Relaxed structures from a DFT study of these cases:
- the reaction Hf* + 4 F* + 4 CH4(g) → Hf vacancy + Hf(CH3)4(g) + 4 HF(g) at a top Hf atom (originally bonded to 5 F and 1 O) on amorphous HfO2 with 6.7 F per nm²
- the reaction Hf(CH3)3* + F* + Al(CH3)3(g) → Hf(CH3)4* + AlF(CH3)2(g) at a top Hf atom (originally bonded to 5 F and 1 O) on amorphous HfO2 with 6.7 F per nm²
- the reaction Hf* + 4 F* + 4 Al(CH3)3(g) → Hf vacancy + Hf(CH3)4(g) + 4 AlF(CH3)2(g) at a top Hf atom (originally bonded to 5 F and 1 O) on amorphous HfO2 with 6.7 F per nm²
- a top Hf atom (originally bonded to 5 F and 1 O) carrying 3 CH3 (the surface has 3 F fewer) on amorphous HfO2 with 6.7 F per nm²
- a top Hf atom (originally bonded to 5 F and 1 O) carrying 4 CH3 (the surface has 4 F fewer) on amorphous HfO2 with 6.7 F per nm²
- the reaction Hf(CH3)3* + F* + CH4(g) → Hf(CH3)4* + HF(g) at a top Hf atom (originally bonded to 5 F and 1 O) on amorphous HfO2 with 6.7 F per nm²
- the reaction Hf(CH3)4* → Hf vacancy + Hf(CH3)4(g) at a top Hf atom (originally bonded to 5 F and 1 O) on amorphous HfO2 with 6.7 F per nm²
- the reaction Hf* + 4 F* → Hf vacancy + HfF4(g) at a top Hf atom (originally bonded to 5 F and 1 O) on amorphous HfO2 with 6.7 F per nm²

They can include metastable forms and reference structures, such as a clean host or a free molecule. Learned potentials proposed many of the starting structures, and made any amorphous part.

A slab (C4F4H18Hf28O55), relaxed in r2SCAN+rVV10 with the first 49 atoms held:
109
Lattice="11.0452 0 0 -0.3012 10.8186 0 0 0 32.5" pbc="T T F"
H 3.936 6.808 6
O 4.147 7.473 6.655
H 0.503 1.544 7.021
H 2.618 3.776 7.005
O 1.034 0.885 7.479
O 1.971 3.436 7.627
H 6.892 8.544 7.691
O 1.544 9.102 7.869
O 9.528 8.735 8.066
Hf 3.057 7.979 8.209
H 4.377 10.627 8.22
O 2.018 6.307 8.3
O 4.565 9.685 8.312
O 6.901 8.257 8.61
Hf -0.088 9.996 8.559
O 10.165 4.413 8.75
Hf 2.333 1.742 8.914
O 4.261 1.958 8.916
Hf 1.026 4.792 8.981
H 6.879 6.044 8.958
O 9.872 0.572 9.287
O 6.962 5.309 9.578
O 7.571 2.533 9.751
Hf 8.725 8.243 9.782
O 1.72 0.124 9.932
Hf 5.617 9.168 10.042
O 1.548 3.061 10.13
Hf 8.717 4.309 10.109
O 3.958 7.954 10.117
Hf 5.618 2.347 10.356
O 9.403 6.454 10.389
O 10.53 9.066 10.431
O 5.564 0.263 10.567
Hf 8.797 1.012 10.78
O 7.66 9.826 10.836
O 0.983 5.385 10.872
O 5.046 4.194 10.951
O 6.887 7.56 10.973
O 9.74 2.813 11.216
Hf 6.206 5.764 11.69
O 1.466 8.172 11.661
Hf 0.733 10.249 11.7
Hf -0.152 6.857 11.828
Hf 0.517 3.438 11.92
O 7.726 4.499 11.956
O 4.279 2.079 12.061
O 6.846 1.814 12.203
Hf 3.387 7.977 12.179
O 5.192 9.052 12.168
O 9.924 0.197 12.266
O 0.978 1.497 12.349
O 4.177 6.134 12.359
Hf 5.169 0.317 12.641
O 10.303 5.04 12.599
O 2.765 10.179 12.556
Hf 4.046 3.958 12.808
O 9.389 8.105 12.795
Hf 7.386 8.687 12.753
O 2.074 4.082 13.221
O 6.786 6.844 13.428
O 6.704 10.454 13.504
Hf 7.396 3.174 13.605
O 5.776 4.387 13.688
O 0.384 9.926 13.69
Hf 10.708 1.06 13.981
O 0.379 6.866 13.952
O -0.058 3.133 14.205
O 8.786 1.777 14.345
O 3.005 8.118 14.278
O 4.425 0.109 14.526
O 3.833 2.816 14.617
Hf 10.339 5.145 14.578
O 8.349 4.735 14.706
Hf 2.192 10.046 14.725
Hf 10.142 8.61 14.758
O 7.867 8.672 14.908
O 1.508 1.179 15.043
O 6.397 1.883 14.965
Hf 1.892 3.202 15.119
Hf 7.789 0.211 15.174
Hf 7.51 6.575 15.268
O 9.508 10.523 15.351
Hf 1.948 6.812 15.514
O 3.514 5.479 15.604
O 9.501 6.82 15.634
H 5.095 8.059 15.658
O 0.925 4.946 15.79
O 0.92 8.719 15.761
Hf 4.633 1.528 15.912
C 5.587 7.462 16.432
F 3.052 10.786 16.636
F 6.409 0.126 16.71
Hf 5.006 5.199 16.79
F 2.898 2.631 16.879
H 6.37 8.094 16.882
F 5.392 3.201 17.025
H 7.648 4.171 17.249
C 7.33 5.214 17.272
H 4.848 7.431 17.26
H 8.258 5.797 17.379
C 1.997 7.218 17.708
H 0.946 7.442 17.93
H 2.538 8.142 17.954
H 6.842 5.389 18.249
H 2.312 6.431 18.387
H 3.357 4.698 18.921
C 4.331 5.197 18.877
H 5.036 4.578 19.443
H 4.238 6.16 19.381

A slab (C4F4H18Hf28O55), relaxed in r2SCAN+rVV10 with the first 49 atoms held:
109
Lattice="11.0452 0 0 -0.3012 10.8186 0 0 0 32.5" pbc="T T F"
H 3.936 6.808 6
O 4.147 7.473 6.655
H 0.503 1.544 7.021
H 2.618 3.776 7.005
O 1.034 0.885 7.479
O 1.971 3.436 7.627
H 6.892 8.544 7.691
O 1.544 9.102 7.869
O 9.528 8.735 8.066
Hf 3.057 7.979 8.209
H 4.377 10.627 8.22
O 2.018 6.307 8.3
O 4.565 9.685 8.312
O 6.901 8.257 8.61
Hf -0.088 9.996 8.559
O 10.165 4.413 8.75
Hf 2.333 1.742 8.914
O 4.261 1.958 8.916
Hf 1.026 4.792 8.981
H 6.879 6.044 8.958
O 9.872 0.572 9.287
O 6.962 5.309 9.578
O 7.571 2.533 9.751
Hf 8.725 8.243 9.782
O 1.72 0.124 9.932
Hf 5.617 9.168 10.042
O 1.548 3.061 10.13
Hf 8.717 4.309 10.109
O 3.958 7.954 10.117
Hf 5.618 2.347 10.356
O 9.403 6.454 10.389
O 10.53 9.066 10.431
O 5.564 0.263 10.567
Hf 8.797 1.012 10.78
O 7.66 9.826 10.836
O 0.983 5.385 10.872
O 5.046 4.194 10.951
O 6.887 7.56 10.973
O 9.74 2.813 11.216
Hf 6.206 5.764 11.69
O 1.466 8.172 11.661
Hf 0.733 10.249 11.7
Hf -0.152 6.857 11.828
Hf 0.517 3.438 11.92
O 7.726 4.499 11.956
O 4.279 2.079 12.061
O 6.846 1.814 12.203
Hf 3.387 7.977 12.179
O 5.192 9.052 12.168
O 9.955 0.199 12.257
O 0.989 1.505 12.353
O 4.182 6.121 12.358
O 2.77 10.188 12.538
Hf 5.158 0.296 12.621
O 10.309 5.043 12.598
Hf 7.387 8.691 12.749
Hf 4.084 3.968 12.834
O 9.39 8.114 12.782
O 2.116 4.01 13.217
O 6.778 6.839 13.41
O 6.714 10.472 13.464
Hf 7.446 3.146 13.594
O 5.808 4.354 13.704
O 0.407 9.942 13.709
O 0.353 6.893 13.947
Hf 10.762 1.076 13.992
O -0.052 3.162 14.221
O 2.97 8.131 14.244
O 8.829 1.732 14.292
O 4.455 0.028 14.509
Hf 10.288 5.167 14.584
O 8.339 4.667 14.717
Hf 2.191 10.062 14.746
Hf 10.113 8.584 14.757
O 3.939 2.86 14.926
O 7.862 8.71 14.873
O 6.502 1.87 15.036
Hf 7.87 0.126 15.139
O 1.567 1.257 15.077
Hf 1.89 3.319 15.149
O 3.398 5.398 15.313
Hf 7.38 6.474 15.253
O 9.568 10.514 15.367
Hf 1.924 6.851 15.478
O 9.393 6.809 15.619
H 5.174 8.031 15.647
O 0.841 5.03 15.797
O 0.904 8.706 15.786
Hf 4.823 1.378 15.931
C 5.593 7.317 16.367
F 3.039 10.809 16.638
Hf 4.603 4.665 16.684
F 6.178 10.782 16.652
F 2.706 3.482 17.048
H 7.375 3.78 16.953
H 4.743 7.03 16.996
C 6.95 4.78 17.056
H 6.203 7.905 17.078
H 7.837 5.424 17.21
F 2.394 7.147 17.31
C 5.115 2.536 17.898
H 6.126 2.146 18.073
H 6.513 4.855 18.068
H 4.398 1.746 18.207
H 4.949 3.263 18.695
C 4.09 5.431 18.716
H 3.995 6.513 18.796
H 3.113 5.018 18.985
H 4.797 5.119 19.494

A slab (C4F4H18Hf28O55), relaxed in r2SCAN+rVV10 with the first 49 atoms held:
109
Lattice="11.0452 0 0 -0.3012 10.8186 0 0 0 32.5" pbc="T T F"
H 3.936 6.808 6
O 4.147 7.473 6.655
H 0.503 1.544 7.021
H 2.618 3.776 7.005
O 1.034 0.885 7.479
O 1.971 3.436 7.627
H 6.892 8.544 7.691
O 1.544 9.102 7.869
O 9.528 8.735 8.066
Hf 3.057 7.979 8.209
H 4.377 10.627 8.22
O 2.018 6.307 8.3
O 4.565 9.685 8.312
O 6.901 8.257 8.61
Hf -0.088 9.996 8.559
O 10.165 4.413 8.75
Hf 2.333 1.742 8.914
O 4.261 1.958 8.916
Hf 1.026 4.792 8.981
H 6.879 6.044 8.958
O 9.872 0.572 9.287
O 6.962 5.309 9.578
O 7.571 2.533 9.751
Hf 8.725 8.243 9.782
O 1.72 0.124 9.932
Hf 5.617 9.168 10.042
O 1.548 3.061 10.13
Hf 8.717 4.309 10.109
O 3.958 7.954 10.117
Hf 5.618 2.347 10.356
O 9.403 6.454 10.389
O 10.53 9.066 10.431
O 5.564 0.263 10.567
Hf 8.797 1.012 10.78
O 7.66 9.826 10.836
O 0.983 5.385 10.872
O 5.046 4.194 10.951
O 6.887 7.56 10.973
O 9.74 2.813 11.216
Hf 6.206 5.764 11.69
O 1.466 8.172 11.661
Hf 0.733 10.249 11.7
Hf -0.152 6.857 11.828
Hf 0.517 3.438 11.92
O 7.726 4.499 11.956
O 4.279 2.079 12.061
O 6.846 1.814 12.203
Hf 3.387 7.977 12.179
O 5.192 9.052 12.168
O 9.934 0.201 12.269
O 0.977 1.501 12.346
O 4.182 6.132 12.364
Hf 5.159 0.31 12.646
O 10.305 5.04 12.601
O 2.767 10.183 12.562
Hf 7.386 8.688 12.748
Hf 4.062 3.963 12.817
O 9.392 8.107 12.793
O 2.09 4.069 13.209
O 6.789 6.841 13.408
O 6.711 10.46 13.48
Hf 7.406 3.154 13.606
O 5.79 4.392 13.714
O 0.395 9.93 13.703
O 0.386 6.864 13.946
Hf 10.734 1.07 13.991
O -0.038 3.15 14.227
O 8.803 1.774 14.341
O 2.98 8.101 14.258
O 4.44 0.067 14.537
Hf 10.32 5.149 14.585
O 3.889 2.839 14.662
O 8.342 4.714 14.707
Hf 2.191 10.072 14.745
Hf 10.124 8.604 14.757
O 7.853 8.671 14.899
O 1.555 1.214 15.028
O 6.409 1.873 14.981
Hf 1.912 3.29 15.134
Hf 7.807 0.177 15.159
Hf 7.466 6.529 15.25
O 9.524 10.517 15.351
O 3.393 5.324 15.477
Hf 1.929 6.847 15.49
H 5.004 7.85 15.498
O 9.467 6.814 15.617
O 0.872 4.99 15.83
O 0.898 8.696 15.782
Hf 4.648 1.522 15.92
C 5.473 7.257 16.288
F 3.328 0 16.643
Hf 4.907 4.951 16.649
F 6.46 0.009 16.672
H 6.228 7.908 16.771
F 2.889 2.736 16.894
H 4.715 7.222 17.09
H 7.735 4.225 17.316
C 7.24 5.194 17.259
F 2.441 7.266 17.295
H 8.062 5.922 17.399
H 6.584 2.393 17.623
C 5.568 2.787 17.693
H 4.945 1.995 18.165
H 6.686 5.343 18.202
H 5.592 3.481 18.536
C 4.039 5.291 18.64
H 3.282 4.502 18.743
H 3.527 6.243 18.762
H 4.742 5.169 19.471

A slab (C4F4H18Hf28O55), relaxed in r2SCAN+rVV10 with the first 49 atoms held:
109
Lattice="11.0452 0 0 -0.3012 10.8186 0 0 0 32.5" pbc="T T F"
H 3.936 6.808 6
O 4.147 7.473 6.655
H 0.503 1.544 7.021
H 2.618 3.776 7.005
O 1.034 0.885 7.479
O 1.971 3.436 7.627
H 6.892 8.544 7.691
O 1.544 9.102 7.869
O 9.528 8.735 8.066
Hf 3.057 7.979 8.209
H 4.377 10.627 8.22
O 2.018 6.307 8.3
O 4.565 9.685 8.312
O 6.901 8.257 8.61
Hf -0.088 9.996 8.559
O 10.165 4.413 8.75
Hf 2.333 1.742 8.914
O 4.261 1.958 8.916
Hf 1.026 4.792 8.981
H 6.879 6.044 8.958
O 9.872 0.572 9.287
O 6.962 5.309 9.578
O 7.571 2.533 9.751
Hf 8.725 8.243 9.782
O 1.72 0.124 9.932
Hf 5.617 9.168 10.042
O 1.548 3.061 10.13
Hf 8.717 4.309 10.109
O 3.958 7.954 10.117
Hf 5.618 2.347 10.356
O 9.403 6.454 10.389
O 10.53 9.066 10.431
O 5.564 0.263 10.567
Hf 8.797 1.012 10.78
O 7.66 9.826 10.836
O 0.983 5.385 10.872
O 5.046 4.194 10.951
O 6.887 7.56 10.973
O 9.74 2.813 11.216
Hf 6.206 5.764 11.69
O 1.466 8.172 11.661
Hf 0.733 10.249 11.7
Hf -0.152 6.857 11.828
Hf 0.517 3.438 11.92
O 7.726 4.499 11.956
O 4.279 2.079 12.061
O 6.846 1.814 12.203
Hf 3.387 7.977 12.179
O 5.192 9.052 12.168
O 9.933 0.201 12.27
O 0.976 1.5 12.346
O 4.182 6.132 12.364
Hf 5.16 0.31 12.646
O 10.305 5.04 12.601
O 2.767 10.182 12.561
Hf 7.387 8.688 12.748
Hf 4.063 3.963 12.818
O 9.393 8.107 12.793
O 2.091 4.067 13.208
O 6.788 6.841 13.408
O 6.712 10.46 13.479
Hf 7.407 3.154 13.606
O 5.791 4.391 13.717
O 0.395 9.93 13.703
O 0.386 6.864 13.946
Hf 10.734 1.07 13.991
O -0.038 3.149 14.227
O 8.803 1.774 14.342
O 2.98 8.101 14.258
O 4.439 0.065 14.537
Hf 10.32 5.149 14.585
O 3.892 2.84 14.665
O 8.343 4.712 14.708
Hf 2.191 10.07 14.745
Hf 10.123 8.603 14.757
O 7.852 8.671 14.899
O 1.555 1.214 15.027
O 6.409 1.871 14.979
Hf 1.913 3.289 15.135
Hf 7.807 0.176 15.158
Hf 7.466 6.527 15.249
O 9.523 10.516 15.351
O 3.392 5.323 15.474
Hf 1.929 6.847 15.49
H 4.998 7.846 15.507
O 9.467 6.814 15.617
O 0.872 4.99 15.831
O 0.896 8.696 15.782
Hf 4.649 1.518 15.921
C 5.475 7.25 16.291
Hf 4.908 4.942 16.641
F 3.027 10.815 16.643
F 6.456 0.008 16.669
H 6.231 7.901 16.772
F 2.889 2.735 16.895
H 4.723 7.207 17.098
H 7.733 4.22 17.316
C 7.241 5.19 17.257
F 2.449 7.274 17.291
H 8.065 5.916 17.393
H 6.587 2.391 17.616
C 5.571 2.785 17.69
H 4.949 1.993 18.164
H 6.688 5.343 18.2
H 5.598 3.48 18.531
C 4.035 5.283 18.63
H 3.283 4.49 18.732
H 3.519 6.232 18.75
H 4.738 5.165 19.462
